Relaxed crystal structures

NiW2O6 (P42/mnm), relaxed in r2SCAN:
{"group": "P4_2/mnm", "cell": {"a": 4.692, "c": 8.728}, "sites": [["Ni", "2a", 0, 0, 0], ["W", "4e", 0, 0, 0.3499], ["O", "4f", 0.2821, 0.2821, 0], ["O", "8j", 0.2831, 0.2831, 0.3232]]}

Ni5Ta11O32 (Cmmm), relaxed in r2SCAN:
{"group": "Cmmm", "cell": {"a": 6.674, "b": 6.701, "c": 24.291}, "sites": [["Ni", "2a", 0, 0, 0], ["Ni", "4l", 0, 0.5, 0.1865], ["Ni", "4k", 0, 0, 0.3745], ["Ta", "4l", 0, 0.5, 0.063], ["Ta", "4k", 0, 0, 0.1238], ["Ta", "4k", 0, 0, 0.2499], ["Ta", "4l", 0, 0.5, 0.3096], ["Ta", "4l", 0, 0.5, 0.4332], ["Ta", "2d", 0, 0, 0.5], ["O", "4i", 0, 0.3094, 0], ["O", "8o", 0.2026, 0, 0.0651], ["O", "8n", 0, 0.2967, 0.122], ["O", "8o", 0.191, 0, 0.1875], ["O", "8n", 0, 0.297, 0.2521], ["O", "8o", 0.2035, 0, 0.3096], ["O", "8n", 0, 0.3065, 0.3748], ["O", "8o", 0.2035, 0, 0.4411], ["O", "4j", 0, 0.3007, 0.5]]}

Ni3Nb7O20 (P-1), relaxed in r2SCAN:
{"group": "P-1", "cell": {"a": 5.029, "b": 5.681, "c": 23.506, "alpha": 89.85, "beta": 89.45, "gamma": 89.38}, "sites": [["Ni", "2i", 0.2337, 0.3446, 0.2986], ["Ni", "2i", 0.2503, 0.8475, 0], ["Ni", "2i", 0.2605, 0.3531, 0.702], ["Nb", "2i", 0.2236, 0.3507, 0.4994], ["Nb", "2i", 0.2363, 0.8147, 0.2034], ["Nb", "2i", 0.2408, 0.3161, 0.095], ["Nb", "2i", 0.2406, 0.8186, 0.3935], ["Nb", "2i", 0.2605, 0.319, 0.9059], ["Nb", "2i", 0.2662, 0.8209, 0.7959], ["Nb", "2i", 0.2771, 0.8292, 0.6088], ["O", "2i", 0.0617, 0.1001, 0.3542], ["O", "2i", 0.0677, 0.1214, 0.1527], ["O", "2i", 0.0682, 0.6215, 0.1455], ["O", "2i", 0.0743, 0.6135, 0.3463], ["O", "2i", 0.0821, 0.6095, 0.944], ["O", "2i", 0.0889, 0.1352, 0.5542], ["O", "2i", 0.0903, 0.1122, 0.7577], ["O", "2i", 0.0903, 0.1166, 0.9535], ["O", "2i", 0.099, 0.62, 0.7483], ["O", "2i", 0.1044, 0.6411, 0.5503], ["O", "2i", 0.4009, 0.6113, 0.2517], ["O", "2i", 0.4061, 0.1235, 0.4424], ["O", "2i", 0.4056, 0.6222, 0.4543], ["O", "2i", 0.4086, 0.1051, 0.2425], ["O", "2i", 0.4106, 0.1141, 0.0467], ["O", "2i", 0.4171, 0.6074, 0.0559], ["O", "2i", 0.4306, 0.6164, 0.6562], ["O", "2i", 0.4315, 0.1204, 0.6458], ["O", "2i", 0.4321, 0.1249, 0.8473], ["O", "2i", 0.4321, 0.625, 0.8544]]}

Ni3Nb7O20 (Cm), relaxed in r2SCAN:
{"group": "Cm", "cell": {"a": 6.717, "b": 6.667, "c": 15.203, "beta": 90.1}, "sites": [["Ni", "2a", 0, 0, 0], ["Ni", "2a", 0.0046, 0, 0.3994], ["Ni", "2a", 0.5008, 0, 0.6995], ["Nb", "2a", 0.029, 0, 0.1999], ["Nb", "2a", 0.0344, 0, 0.598], ["Nb", "2a", 0.4768, 0, 0.897], ["Nb", "2a", 0.5219, 0, 0.0935], ["Nb", "2a", 0.5219, 0, 0.3071], ["Nb", "2a", 0.5258, 0, 0.5018], ["Nb", "2a", 0.9686, 0, 0.8008], ["O", "2a", 0.1927, 0, 0.7008], ["O", "2a", 0.1979, 0, 0.8972], ["O", "2a", 0.2056, 0, 0.1039], ["O", "2a", 0.2083, 0, 0.2953], ["O", "2a", 0.2092, 0, 0.5019], ["O", "2a", 0.7954, 0, 0.8977], ["O", "2a", 0.8025, 0, 0.1042], ["O", "2a", 0.8034, 0, 0.2948], ["O", "2a", 0.8061, 0, 0.5031], ["O", "2a", 0.809, 0, 0.6995], ["O", "4b", 0.0007, 0.3047, 0.9997], ["O", "4b", 0.0018, 0.2978, 0.5968], ["O", "4b", 0.0016, 0.298, 0.8035], ["O", "4b", 0.0027, 0.3008, 0.1992], ["O", "4b", 0.0062, 0.3019, 0.4001]]}

NiV3O6 (R3), relaxed in r2SCAN:
{"group": "R3", "cell": {"a": 4.923, "c": 13.909}, "sites": [["Ni", "3a", 0, 0, 0.352], ["V", "3a", 0, 0, 0.153], ["V", "3a", 0, 0, 0.6536], ["V", "3a", 0, 0, 0.8497], ["O", "9b", 0.3175, -0.0051, 0.2476], ["O", "9b", 0.6859, -0.0142, 0.7513]]}

NiV2O4 (Imma), relaxed in r2SCAN:
{"group": "Imma", "cell": {"a": 5.908, "b": 5.952, "c": 8.291}, "sites": [["V", "4e", 0, 0.25, 0.1206], ["Ni", "4b", 0, 0, 0.5], ["V", "4d", 0.25, 0.25, 0.75], ["O", "8h", 0, 0.9867, 0.2508], ["O", "8i", 0.2593, 0.25, 0.9896]]}

NiV3O6 (Ia-3), relaxed in r2SCAN:
{"group": "Ia-3", "cell": {"a": 9.287}, "sites": [["Ni", "8b", 0.25, 0.25, 0.25], ["V", "24d", 0.4701, 0, 0.25], ["O", "48e", 0.3969, 0.1493, 0.38]]}

NiV3O6 (R-3), relaxed in r2SCAN:
{"group": "R-3", "cell": {"a": 4.928, "c": 27.853}, "sites": [["Ni", "6c", 0, 0, 0.3249], ["V", "6c", 0, 0, 0.0732], ["V", "6c", 0, 0, 0.1738], ["V", "6c", 0, 0, 0.4219], ["O", "18f", 0.6887, 0.0002, 0.1253], ["O", "18f", 0.3207, 0.009, 0.3771]]}
